Relaxed structures from a DFT study of V on Si's site at the Si core of the basal 30° Shockley partial in SiC (P63mc)

They can include metastable forms and reference structures, such as a clean host or a free molecule. Learned potentials proposed many of the starting structures, and made any amorphous part.

The defect in the dipole's cell (C448Si447V, net moment 1 μB), relaxed in r2SCAN:
896
Lattice="19.1785 -20.1684 -0.681 18.2296 20.1684 0.7312 0 0 12.3107" pbc="T T T"
Si 11.867 0.265 0.046
Si 20.808 -2.197 0.13
C 15.392 -0.33 0.086
C 17.271 -17.957 0.192
Si 20.835 -17.332 0.196
C 20.887 -15.441 0.25
C 20.895 -5.35 0.242
Si 19.102 -4.727 0.229
C 19.045 -2.832 0.157
C 24.333 -2.799 0.171
Si 15.488 -2.219 0.192
C 15.552 -15.435 0.285
Si 19.113 -14.808 0.26
C 19.141 -12.913 0.291
C 24.502 -12.925 0.315
Si 15.585 -12.288 0.324
Si 20.925 -12.289 0.292
C 15.592 -10.404 0.325
C 20.932 -10.397 0.303
Si 17.369 -9.772 0.302
Si 22.714 -9.761 0.325
C 17.361 -7.879 0.284
C 22.705 -7.859 0.319
Si 15.582 -7.261 0.298
Si 20.918 -7.242 0.284
C 15.561 -5.376 0.271
Si 13.78 -4.756 0.311
Si 24.462 -4.687 0.278
C 13.74 -2.863 0.275
Si 10.249 -2.318 0.337
V 26.219 -2.176 0.255
C 13.806 -12.904 0.363
C 10.257 -10.392 0.426
C 26.288 -10.402 0.387
Si 12.036 -9.775 0.375
C 12.033 -7.893 0.356
Si 10.253 -7.286 0.417
Si 26.285 -7.205 0.399
C 10.249 -5.414 0.421
C 26.284 -5.279 0.371
Si 28.071 -9.767 0.454
C 28.068 -7.853 0.482
Si 8.479 -4.785 0.495
C 8.486 -2.907 0.535
C 31.681 -5.354 0.602
Si 29.904 -4.703 0.553
C 29.959 -2.806 0.62
Si 8.666 0.248 0.592
C 3.221 -2.845 0.667
Si 4.999 -2.221 0.651
Si 31.767 -2.194 0.698
C 5.074 -0.327 0.749
C 31.884 -0.298 0.84
Si 3.326 0.313 0.778
Si 35.423 0.321 0.839
Si 30.145 0.342 0.913
C 3.425 2.203 0.874
Si 7.05 2.788 0.939
C 8.847 2.115 0.989
C 30.202 2.24 1.024
Si 33.74 2.845 0.961
C 7.09 4.686 0.997
Si 5.303 5.339 0.965
Si 7.112 7.861 1.042
Si 28.478 2.965 1.137
Si 10.697 5.297 1.123
Si 32.017 5.374 1.068
C 10.69 7.212 1.125
C 28.489 4.822 1.159
Si 26.709 5.418 1.235
C 26.708 7.295 1.229
Si 12.473 7.852 1.207
Si 28.487 7.903 1.17
C 12.467 9.752 1.217
Si 24.927 10.398 1.226
C 24.929 12.28 1.222
C 24.993 2.252 1.309
C 12.496 4.684 1.259
C 23.181 4.753 1.318
Si 16.076 5.35 1.327
Si 21.403 5.373 1.34
C 16.052 7.246 1.284
C 21.384 7.265 1.308
Si 17.828 7.876 1.304
Si 23.154 7.896 1.282
C 17.819 9.765 1.293
C 23.15 9.776 1.264
Si 14.251 10.388 1.263
Si 19.598 10.399 1.292
C 14.257 12.289 1.284
C 19.605 12.292 1.3
Si 12.477 12.92 1.252
Si 17.83 12.914 1.309
Si 23.16 12.908 1.269
C 17.856 14.804 1.341
C 23.175 14.791 1.301
Si 16.085 15.437 1.342
Si 21.412 15.431 1.338
Si 25.065 0.345 1.42
C 14.339 2.19 1.421
C 19.703 2.217 1.425
Si 12.523 2.786 1.354
Si 17.915 2.838 1.425
Si 23.22 2.865 1.367
C 17.864 4.726 1.357
C 16.137 17.333 1.404
Si 17.926 17.964 1.419
C 23.331 -0.292 1.522
Si 19.802 0.322 1.532
C 18.005 19.859 1.497
C 18.055 -0.321 1.573
Si 14.45 0.298 1.599
C 19.932 -17.959 1.721
Si 18.167 -17.328 1.74
C 16.39 -2.846 1.731
C 21.708 -2.82 1.702
Si 18.145 -2.209 1.685
Si 23.475 -2.175 1.693
C 12.661 -0.352 1.694
C 18.215 -15.439 1.793
Si 16.446 -14.805 1.823
Si 21.792 -14.814 1.798
C 21.819 -12.915 1.829
Si 18.252 -12.289 1.834
C 18.26 -10.401 1.84
Si 20.038 -9.767 1.839
C 14.694 -7.881 1.846
C 20.03 -7.87 1.825
Si 18.247 -7.252 1.816
C 18.224 -5.364 1.78
C 23.58 -5.331 1.821
Si 16.439 -4.739 1.792
Si 21.777 -4.714 1.777
Si 12.826 -2.234 1.807
C 16.471 -12.913 1.854
Si 12.924 -12.276 1.912
Si 23.606 -12.292 1.852
C 12.927 -10.399 1.905
C 23.61 -10.395 1.87
Si 14.702 -9.772 1.866
Si 25.394 -9.759 1.916
C 25.388 -7.845 1.924
Si 12.913 -7.267 1.883
Si 23.597 -7.228 1.862
C 12.893 -5.38 1.866
Si 11.113 -4.759 1.943
Si 27.221 -4.672 1.936
C 27.308 -2.785 1.909
Si 9.364 -9.776 1.973
C 9.362 -7.9 1.961
Si 7.59 -7.277 2.021
Si 28.975 -7.233 2.041
C 7.598 -5.401 2.045
C 11.066 -2.832 1.95
C 28.996 -5.337 2.062
Si 5.839 -4.75 2.105
Si 7.665 -2.259 2.117
Si 32.589 -4.724 2.166
C 5.876 -2.856 2.164
C 32.643 -2.827 2.237
Si 2.35 -2.208 2.217
Si 29.089 -2.175 2.181
C 7.826 -0.367 2.195
Si 34.439 -2.202 2.271
C 2.421 -0.313 2.294
Si 0.668 0.319 2.317
Si 6.025 0.287 2.278
Si 27.634 0.537 2.336
C 34.525 -0.306 2.368
Si 32.766 0.329 2.405
C 6.125 2.175 2.445
Si 4.344 2.821 2.43
C 29.277 -0.298 2.457
C 32.846 2.219 2.496
C 4.394 4.714 2.488
Si 9.78 2.727 2.62
Si 31.093 2.86 2.565
C 9.791 4.646 2.626
C 31.125 4.749 2.612
Si 8 5.31 2.56
C 8.008 7.222 2.586
C 27.618 2.359 2.698
Si 29.369 5.415 2.69
C 29.376 7.293 2.7
Si 9.793 7.849 2.654
C 9.788 9.755 2.682
Si 11.573 10.388 2.748
Si 25.851 2.914 2.817
C 25.827 4.788 2.793
Si 13.395 5.329 2.8
Si 24.054 5.396 2.84
C 13.375 7.23 2.761
C 18.721 7.255 2.849
C 24.043 7.281 2.818
Si 15.155 7.865 2.811
Si 20.494 7.884 2.845
Si 25.818 7.902 2.774
C 15.145 9.758 2.808
C 20.487 9.77 2.829
C 25.816 9.776 2.757
Si 16.927 10.393 2.829
Si 22.263 10.402 2.808
C 11.577 12.293 2.776
C 16.935 12.29 2.843
C 22.269 12.29 2.811
Si 15.156 12.914 2.833
Si 20.497 12.914 2.839
C 11.606 2.136 2.896
C 22.352 2.232 2.926
Si 15.237 2.824 2.949
Si 20.573 2.849 2.949
C 15.19 4.713 2.867
C 20.526 4.737 2.891
Si 18.744 5.361 2.888
C 15.184 14.806 2.866
C 20.519 14.801 2.871
Si 18.752 15.435 2.89
C 18.798 17.33 2.948
C 26.054 -0.263 2.972
Si 22.439 0.338 3.042
C 17.035 2.206 2.973
C 15.401 -0.334 3.13
C 20.693 -0.309 3.091
Si 17.146 0.311 3.087
C 19.041 -2.833 3.241
Si 20.803 -2.196 3.217
C 17.271 -17.957 3.27
Si 20.837 -17.332 3.272
C 20.888 -15.442 3.327
Si 19.114 -14.809 3.337
C 15.562 -5.376 3.346
C 20.893 -5.353 3.322
Si 19.101 -4.728 3.309
C 13.74 -2.867 3.332
C 24.455 -2.791 3.255
Si 15.489 -2.222 3.258
Si 26.255 -2.131 3.285
Si 11.79 0.255 3.295
C 15.553 -15.434 3.362
C 13.806 -12.904 3.44
C 19.141 -12.913 3.368
C 24.499 -12.923 3.393
Si 15.585 -12.288 3.4
Si 20.925 -12.289 3.369
C 15.592 -10.404 3.399
C 20.932 -10.397 3.381
Si 17.369 -9.772 3.379
Si 22.714 -9.762 3.403
C 12.033 -7.893 3.433
C 17.361 -7.879 3.36
C 22.705 -7.861 3.397
Si 15.582 -7.261 3.376
Si 20.917 -7.243 3.363
C 26.286 -5.312 3.448
Si 13.782 -4.758 3.384
Si 24.483 -4.692 3.356
C 10.257 -10.391 3.503
C 26.288 -10.403 3.464
Si 12.037 -9.775 3.451
Si 28.072 -9.77 3.532
Si 10.253 -7.288 3.485
Si 26.287 -7.217 3.477
C 10.248 -5.417 3.491
C 28.07 -7.859 3.559
Si 8.476 -4.791 3.584
Si 29.907 -4.706 3.638
C 8.474 -2.918 3.646
Si 10.228 -2.317 3.597
C 31.683 -5.355 3.682
C 3.222 -2.844 3.738
C 29.969 -2.81 3.721
Si 5 -2.221 3.72
Si 31.766 -2.19 3.788
C 5.083 -0.326 3.792
Si 3.33 0.312 3.835
Si 8.593 0.263 3.841
C 31.865 -0.294 3.936
Si 35.425 0.321 3.918
C 3.428 2.202 3.949
Si 30.105 0.351 4.006
Si 7.036 2.803 4.024
Si 33.74 2.846 4.039
Si 5.299 5.344 4.044
C 8.812 2.139 4.086
C 30.206 2.239 4.108
C 7.082 4.696 4.076
Si 32.018 5.374 4.145
Si 7.111 7.861 4.12
C 10.217 -0.507 4.159
Si 28.474 2.923 4.222
C 28.485 4.799 4.24
Si 10.699 5.297 4.197
C 10.691 7.212 4.202
Si 28.487 7.905 4.248
C 12.502 4.688 4.33
Si 26.712 5.413 4.313
C 26.709 7.293 4.306
Si 12.474 7.851 4.285
C 12.467 9.751 4.297
C 23.15 9.776 4.341
Si 14.251 10.388 4.341
Si 24.927 10.399 4.303
C 24.93 12.281 4.299
Si 12.478 12.919 4.33
Si 23.16 12.909 4.345
C 24.998 2.257 4.38
Si 12.536 2.796 4.425
Si 23.223 2.865 4.441
C 17.863 4.725 4.435
C 23.182 4.753 4.395
Si 16.075 5.348 4.405
Si 21.404 5.373 4.417
C 16.052 7.245 4.362
C 21.384 7.265 4.385
Si 17.828 7.876 4.382
Si 23.154 7.896 4.359
C 17.819 9.765 4.37
Si 19.598 10.398 4.37
C 14.258 12.288 4.362
C 19.605 12.292 4.378
Si 17.83 12.914 4.387
C 17.857 14.804 4.42
C 23.176 14.792 4.374
Si 16.086 15.437 4.42
Si 21.412 15.431 4.413
Si 25.112 0.363 4.485
C 14.355 2.191 4.493
C 19.7 2.217 4.504
Si 17.912 2.836 4.503
C 16.139 17.333 4.482
Si 17.927 17.964 4.498
C 23.36 -0.29 4.579
Si 19.792 0.322 4.612
C 18.006 19.859 4.576
C 18.037 -0.319 4.654
Si 14.534 0.297 4.661
C 19.934 -17.96 4.798
Si 18.168 -17.33 4.817
C 16.378 -2.842 4.811
C 21.733 -2.819 4.768
Si 18.137 -2.208 4.764
Si 23.507 -2.175 4.757
C 12.845 -0.367 4.75
C 18.216 -15.439 4.871
Si 16.446 -14.806 4.901
Si 21.789 -14.81 4.876
C 16.47 -12.912 4.932
C 21.817 -12.913 4.907
Si 18.251 -12.29 4.912
Si 23.606 -12.293 4.93
C 18.259 -10.401 4.917
C 23.609 -10.396 4.949
Si 14.707 -9.778 4.944
Si 20.038 -9.767 4.917
C 14.705 -7.894 4.924
C 20.028 -7.871 4.903
Si 18.245 -7.252 4.894
Si 23.598 -7.23 4.939
C 12.927 -5.419 4.944
C 18.22 -5.364 4.858
C 23.583 -5.335 4.894
Si 16.434 -4.738 4.871
Si 21.783 -4.716 4.851
C 27.204 -2.736 4.916
Si 12.871 -2.261 4.88
Si 12.924 -12.275 4.989
C 12.928 -10.397 4.983
Si 25.394 -9.761 4.995
C 9.365 -7.892 5.039
C 25.388 -7.85 5.004
Si 12.93 -7.287 4.96
Si 11.153 -4.838 5.017
Si 27.193 -4.662 4.992
C 11.166 -3.009 5.02
Si 9.366 -9.772 5.051
Si 7.589 -7.279 5.1
Si 28.968 -7.228 5.117
C 7.59 -5.406 5.125
C 28.978 -5.324 5.138
Si 5.829 -4.756 5.183
Si 32.59 -4.725 5.244
C 5.844 -2.87 5.243
Si 7.602 -2.251 5.199
Si 29.032 -2.152 5.235
C 32.65 -2.83 5.315
Si 2.357 -2.209 5.295
Si 34.442 -2.202 5.35
C 7.614 -0.357 5.296
C 2.44 -0.313 5.371
C 34.531 -0.306 5.443
Si 0.677 0.318 5.395
Si 5.929 0.304 5.369
C 29.166 -0.265 5.517
Si 32.777 0.331 5.474
C 6.101 2.189 5.526
Si 4.333 2.832 5.511
C 32.85 2.221 5.574
Si 31.097 2.862 5.639
C 4.388 4.721 5.566
Si 8.002 5.311 5.637
Si 9.799 2.74 5.687
C 9.796 4.653 5.703
C 31.127 4.751 5.689
C 8.008 7.222 5.664
Si 9.793 7.848 5.732
C 27.591 2.371 5.773
Si 29.371 5.419 5.759
C 13.374 7.228 5.84
C 29.377 7.295 5.775
C 9.788 9.754 5.76
C 25.816 9.779 5.834
Si 11.571 10.391 5.826
C 10.243 -0.516 5.899
Si 25.837 2.927 5.891
C 15.188 4.713 5.948
C 25.821 4.797 5.871
Si 13.392 5.325 5.881
Si 24.051 5.4 5.918
C 18.721 7.255 5.927
C 24.042 7.284 5.896
Si 15.154 7.864 5.889
Si 20.494 7.885 5.922
Si 25.818 7.904 5.85
C 15.145 9.757 5.886
C 20.487 9.77 5.907
Si 16.927 10.393 5.907
Si 22.263 10.403 5.886
C 11.572 12.298 5.854
C 16.935 12.29 5.921
C 22.27 12.292 5.888
Si 15.157 12.913 5.911
Si 20.498 12.915 5.917
C 15.185 14.805 5.944
C 20.521 14.802 5.948
C 25.948 -0.285 6.036
C 11.637 2.154 5.955
C 22.357 2.23 6
Si 15.233 2.823 6.029
Si 20.576 2.848 6.025
C 20.527 4.736 5.968
Si 18.745 5.361 5.965
Si 18.753 15.436 5.967
C 18.802 17.331 6.026
Si 22.454 0.336 6.106
Si 27.592 0.552 6.136
C 17.032 2.207 6.055
C 15.391 -0.33 6.241
C 20.703 -0.31 6.161
Si 11.867 0.265 6.201
Si 17.141 0.312 6.184
C 17.271 -17.957 6.348
C 19.049 -2.833 6.312
C 24.431 -2.799 6.338
Si 15.487 -2.219 6.348
Si 20.814 -2.198 6.285
Si 20.835 -17.332 6.352
C 15.552 -15.434 6.44
C 20.887 -15.441 6.405
Si 19.113 -14.808 6.415
C 19.141 -12.913 6.446
Si 20.925 -12.289 6.447
C 17.361 -7.879 6.44
Si 20.917 -7.243 6.44
C 15.56 -5.376 6.426
C 20.895 -5.353 6.397
Si 19.103 -4.728 6.384
Si 24.474 -4.696 6.435
C 13.739 -2.863 6.43
Si 26.208 -2.136 6.358
C 13.805 -12.904 6.518
C 24.501 -12.926 6.471
Si 15.584 -12.289 6.479
C 15.592 -10.404 6.48
C 20.932 -10.397 6.459
C 26.288 -10.404 6.543
Si 12.037 -9.775 6.53
Si 17.369 -9.772 6.457
Si 22.714 -9.762 6.48
C 12.033 -7.893 6.511
C 22.705 -7.86 6.474
Si 15.581 -7.261 6.454
C 26.282 -5.3 6.522
Si 13.78 -4.756 6.466
Si 10.249 -2.318 6.492
C 10.257 -10.392 6.581
Si 28.072 -9.768 6.61
C 28.068 -7.856 6.637
Si 10.253 -7.286 6.572
Si 26.286 -7.212 6.553
C 10.249 -5.414 6.576
Si 8.479 -4.785 6.651
Si 29.899 -4.699 6.707
C 8.486 -2.907 6.691
Si 8.666 0.248 6.747
C 31.677 -5.351 6.758
C 3.221 -2.845 6.822
C 29.944 -2.802 6.772
Si 4.999 -2.221 6.806
Si 31.759 -2.192 6.853
C 5.074 -0.327 6.904
Si 3.326 0.313 6.933
C 31.883 -0.297 6.995
Si 35.424 0.321 6.995
C 3.425 2.203 7.03
Si 30.144 0.343 7.067
C 8.847 2.115 7.145
Si 7.05 2.788 7.094
Si 33.74 2.845 7.117
Si 5.303 5.339 7.121
C 30.202 2.242 7.179
C 7.09 4.686 7.152
Si 32.017 5.374 7.223
Si 7.112 7.861 7.198
Si 28.48 2.971 7.292
C 28.49 4.827 7.314
Si 10.697 5.297 7.278
C 10.69 7.212 7.281
Si 28.488 7.904 7.325
C 12.496 4.684 7.414
Si 26.71 5.421 7.39
C 16.052 7.246 7.439
C 26.708 7.298 7.383
Si 12.473 7.852 7.363
Si 23.154 7.897 7.437
C 12.466 9.753 7.374
C 17.819 9.765 7.448
C 23.15 9.776 7.419
Si 14.25 10.389 7.419
Si 19.598 10.399 7.447
Si 24.927 10.399 7.381
C 14.256 12.29 7.44
C 24.929 12.28 7.377
Si 12.475 12.922 7.407
Si 23.16 12.908 7.424
C 24.995 2.255 7.461
Si 12.523 2.786 7.509
Si 23.22 2.867 7.52
C 17.864 4.727 7.512
C 23.181 4.754 7.473
Si 16.076 5.35 7.482
Si 21.403 5.374 7.495
C 21.383 7.265 7.463
Si 17.828 7.876 7.459
C 19.606 12.292 7.455
Si 17.83 12.915 7.465
C 17.856 14.804 7.497
C 23.175 14.791 7.456
Si 16.086 15.438 7.498
Si 21.412 15.431 7.493
Si 25.068 0.356 7.578
C 14.339 2.19 7.577
C 19.702 2.217 7.578
Si 17.915 2.838 7.579
C 16.139 17.333 7.56
Si 17.927 17.964 7.575
C 18.054 -0.321 7.726
C 23.338 -0.295 7.673
Si 19.8 0.322 7.684
C 18.005 19.859 7.652
C 21.725 -2.821 7.847
Si 18.144 -2.209 7.838
Si 23.496 -2.179 7.838
C 12.661 -0.352 7.849
Si 14.449 0.298 7.755
C 19.932 -17.959 7.877
Si 18.167 -17.328 7.895
C 18.215 -15.439 7.949
C 18.223 -5.365 7.934
Si 16.439 -4.739 7.947
Si 21.78 -4.716 7.93
C 16.389 -2.846 7.885
Si 16.446 -14.805 7.979
Si 21.792 -14.814 7.953
C 16.471 -12.913 8.009
C 21.819 -12.915 7.984
Si 18.252 -12.29 7.99
Si 23.606 -12.293 8.007
C 18.26 -10.401 7.995
C 23.61 -10.395 8.026
Si 14.702 -9.772 8.022
Si 20.038 -9.767 7.994
C 14.694 -7.881 8.002
C 20.03 -7.871 7.98
Si 12.913 -7.267 8.038
Si 18.247 -7.253 7.971
Si 23.597 -7.229 8.018
C 12.893 -5.38 8.022
C 23.58 -5.333 7.975
C 27.205 -2.718 7.98
Si 12.826 -2.234 7.962
Si 12.924 -12.276 8.068
C 12.927 -10.399 8.061
Si 9.365 -9.775 8.129
Si 25.394 -9.759 8.072
C 9.363 -7.899 8.116
C 25.387 -7.848 8.08
Si 11.113 -4.759 8.098
Si 27.191 -4.652 8.068
C 11.066 -2.832 8.106
Si 7.59 -7.277 8.177
Si 28.967 -7.223 8.194
C 7.598 -5.401 8.2
C 28.977 -5.316 8.215
Si 5.839 -4.75 8.261
Si 32.586 -4.723 8.32
C 5.876 -2.856 8.319
Si 7.665 -2.259 8.272
Si 29.054 -2.159 8.311
C 32.64 -2.826 8.389
Si 2.35 -2.208 8.373
Si 34.438 -2.201 8.425
C 7.826 -0.367 8.351
C 2.421 -0.313 8.45
Si 6.025 0.287 8.433
C 34.524 -0.306 8.523
Si 0.669 0.319 8.473
Si 27.634 0.552 8.496
C 29.273 -0.292 8.613
Si 32.765 0.329 8.559
C 6.125 2.175 8.601
Si 4.344 2.821 8.586
C 4.394 4.714 8.644
C 32.846 2.219 8.651
Si 31.093 2.861 8.72
Si 8 5.31 8.716
C 8.008 7.222 8.742
Si 9.78 2.727 8.775
C 9.791 4.646 8.782
C 31.125 4.75 8.768
Si 29.369 5.417 8.846
Si 9.793 7.85 8.81
C 9.788 9.755 8.838
C 27.617 2.37 8.854
C 25.827 4.796 8.946
C 13.375 7.231 8.917
C 29.376 7.294 8.856
Si 25.818 7.903 8.929
C 25.816 9.777 8.912
Si 11.57 10.392 8.904
C 11.571 12.3 8.931
Si 25.849 2.925 8.968
C 15.19 4.713 9.022
C 20.525 4.738 9.046
Si 13.395 5.329 8.955
Si 18.743 5.362 9.043
Si 24.053 5.399 8.995
C 18.72 7.256 9.005
C 24.042 7.283 8.973
Si 15.154 7.866 8.966
Si 20.493 7.885 9
C 15.145 9.759 8.963
C 20.486 9.771 8.984
Si 16.927 10.394 8.985
Si 22.263 10.402 8.964
C 16.934 12.291 8.999
C 22.269 12.29 8.966
Si 15.155 12.915 8.988
Si 20.497 12.915 8.995
C 15.182 14.807 9.021
C 20.519 14.801 9.026
Si 18.752 15.436 9.045
C 26.047 -0.24 9.129
C 11.606 2.135 9.051
C 17.035 2.206 9.128
C 22.35 2.234 9.077
Si 15.237 2.824 9.104
Si 20.572 2.85 9.103
C 18.799 17.33 9.103
C 20.69 -0.309 9.241
Si 17.146 0.311 9.241
Si 22.435 0.34 9.19
C 15.401 -0.334 9.285
C 17.271 -17.956 9.425
Si 20.837 -17.332 9.427
C 19.04 -2.833 9.39
C 24.441 -2.784 9.413
Si 15.489 -2.222 9.412
Si 20.802 -2.197 9.361
Si 26.224 -2.103 9.437
C 15.553 -15.434 9.517
C 20.888 -15.442 9.482
Si 19.114 -14.809 9.493
C 19.141 -12.913 9.524
C 24.499 -12.922 9.548
Si 20.925 -12.289 9.525
C 20.932 -10.397 9.536
Si 17.369 -9.772 9.534
C 17.361 -7.879 9.516
Si 15.582 -7.261 9.531
Si 20.917 -7.243 9.518
C 15.562 -5.376 9.501
C 20.893 -5.353 9.475
Si 13.782 -4.758 9.539
Si 19.101 -4.728 9.462
Si 24.477 -4.687 9.511
C 13.74 -2.867 9.487
Si 11.79 0.255 9.45
C 13.806 -12.904 9.596
Si 15.585 -12.288 9.556
C 15.592 -10.404 9.555
C 26.288 -10.402 9.62
Si 12.037 -9.775 9.606
Si 22.714 -9.762 9.558
C 12.033 -7.893 9.588
C 22.705 -7.861 9.552
Si 10.253 -7.288 9.64
Si 26.285 -7.211 9.628
C 10.248 -5.417 9.647
C 26.28 -5.299 9.595
C 10.257 -10.39 9.659
Si 28.071 -9.767 9.687
C 28.068 -7.854 9.714
Si 8.476 -4.791 9.739
C 31.676 -5.351 9.835
Si 29.898 -4.699 9.789
C 8.474 -2.918 9.801
Si 10.228 -2.317 9.753
C 3.222 -2.844 9.894
C 29.95 -2.803 9.857
Si 5.001 -2.221 9.875
Si 31.759 -2.187 9.935
C 5.083 -0.326 9.948
Si 3.33 0.312 9.99
Si 8.593 0.263 9.997
C 31.864 -0.293 10.091
Si 35.425 0.321 10.073
C 3.428 2.203 10.104
Si 30.105 0.353 10.161
C 8.812 2.139 10.241
Si 7.036 2.803 10.179
Si 33.74 2.846 10.194
C 7.082 4.696 10.232
Si 5.299 5.344 10.199
C 10.217 -0.507 10.315
C 30.205 2.24 10.263
Si 32.018 5.374 10.3
Si 7.111 7.862 10.275
Si 28.472 2.925 10.379
C 28.485 4.8 10.397
Si 10.699 5.297 10.353
C 10.691 7.212 10.357
Si 12.473 7.852 10.44
Si 28.487 7.905 10.403
C 24.988 2.279 10.526
C 12.502 4.688 10.485
C 23.177 4.759 10.549
Si 26.711 5.414 10.469
C 16.052 7.245 10.517
C 21.383 7.267 10.54
C 26.709 7.294 10.462
Si 17.827 7.876 10.537
Si 23.153 7.897 10.514
C 12.466 9.753 10.451
C 17.819 9.765 10.525
C 23.15 9.777 10.497
Si 14.25 10.389 10.496
Si 19.598 10.399 10.525
Si 24.927 10.399 10.458
C 14.255 12.29 10.517
C 19.605 12.292 10.533
C 24.93 12.281 10.454
Si 12.475 12.922 10.485
Si 17.83 12.915 10.543
Si 23.16 12.909 10.5
C 23.176 14.792 10.529
Si 25.091 0.395 10.619
C 14.356 2.191 10.649
Si 12.536 2.796 10.58
Si 23.216 2.874 10.592
C 17.862 4.725 10.59
Si 16.075 5.348 10.56
Si 21.401 5.376 10.572
C 17.856 14.804 10.575
Si 16.085 15.438 10.575
Si 21.412 15.431 10.568
C 16.138 17.333 10.636
C 23.347 -0.281 10.727
C 19.7 2.217 10.658
Si 17.912 2.836 10.658
Si 17.926 17.964 10.653
C 18.005 19.859 10.731
C 18.037 -0.319 10.808
Si 14.535 0.297 10.817
Si 19.791 0.321 10.765
C 21.713 -2.815 10.914
Si 18.138 -2.208 10.917
Si 23.481 -2.165 10.901
C 12.846 -0.367 10.905
C 19.934 -17.96 10.954
Si 18.168 -17.33 10.973
C 18.216 -15.439 11.027
Si 21.789 -14.81 11.032
Si 18.245 -7.252 11.049
C 18.22 -5.363 11.013
C 23.581 -5.332 11.048
Si 16.434 -4.737 11.026
Si 21.779 -4.711 11.005
C 16.379 -2.842 10.965
C 27.243 -2.743 11.017
Si 12.872 -2.261 11.036
Si 16.446 -14.806 11.057
C 16.47 -12.912 11.087
C 21.817 -12.912 11.062
Si 12.924 -12.275 11.145
Si 18.251 -12.289 11.067
Si 23.606 -12.292 11.086
C 12.928 -10.397 11.138
C 18.259 -10.401 11.073
C 23.61 -10.394 11.104
Si 14.707 -9.778 11.099
Si 20.038 -9.767 11.072
C 14.705 -7.894 11.079
C 20.029 -7.87 11.058
Si 12.93 -7.287 11.116
Si 23.597 -7.228 11.094
C 12.927 -5.419 11.099
Si 27.194 -4.659 11.138
Si 9.366 -9.772 11.207
Si 25.394 -9.757 11.15
C 9.365 -7.892 11.195
C 25.389 -7.843 11.158
Si 11.153 -4.838 11.173
C 11.166 -3.009 11.175
Si 7.589 -7.278 11.256
Si 28.967 -7.226 11.273
C 7.59 -5.406 11.28
C 28.978 -5.321 11.294
Si 5.829 -4.756 11.339
Si 32.589 -4.725 11.397
C 5.844 -2.87 11.399
Si 7.602 -2.251 11.354
Si 2.357 -2.209 11.45
Si 29.048 -2.143 11.396
C 32.645 -2.829 11.464
Si 34.44 -2.202 11.502
C 7.614 -0.357 11.451
C 2.439 -0.313 11.526
Si 0.677 0.318 11.55
Si 5.929 0.304 11.524
C 34.53 -0.306 11.598
Si 32.777 0.33 11.629
C 29.167 -0.26 11.673
C 6.101 2.189 11.681
C 32.849 2.22 11.728
Si 4.333 2.833 11.666
C 4.388 4.722 11.722
Si 9.799 2.74 11.843
Si 31.096 2.862 11.794
C 31.126 4.75 11.845
Si 8.002 5.311 11.793
C 8.008 7.223 11.82
C 27.588 2.365 11.928
C 9.796 4.653 11.858
Si 29.371 5.418 11.916
C 29.377 7.295 11.931
Si 9.793 7.849 11.888
C 9.788 9.756 11.915
Si 25.832 2.925 12.045
C 25.82 4.795 12.027
Si 13.392 5.325 12.036
C 13.374 7.228 11.995
Si 15.154 7.865 12.044
Si 25.818 7.903 12.006
C 15.145 9.758 12.041
C 25.816 9.778 11.989
Si 11.571 10.392 11.981
Si 22.263 10.403 12.041
C 11.572 12.299 12.009
C 22.27 12.292 12.043
C 10.244 -0.516 12.055
C 25.907 -0.249 12.149
C 11.637 2.154 12.111
C 15.188 4.713 12.103
C 20.526 4.737 12.123
Si 18.744 5.361 12.121
Si 24.05 5.401 12.073
C 18.721 7.256 12.082
C 24.042 7.284 12.051
Si 20.493 7.885 12.078
C 20.487 9.771 12.062
Si 16.927 10.393 12.062
C 16.934 12.29 12.076
Si 15.156 12.914 12.066
Si 20.498 12.915 12.072
C 15.184 14.806 12.098
C 20.521 14.802 12.104
Si 18.753 15.436 12.123
C 17.033 2.207 12.211
C 22.356 2.234 12.156
Si 15.234 2.823 12.185
Si 20.575 2.849 12.181
C 18.801 17.331 12.181
C 20.701 -0.309 12.317
Si 17.142 0.312 12.34
Si 22.449 0.34 12.261
Si 27.578 0.539 12.287
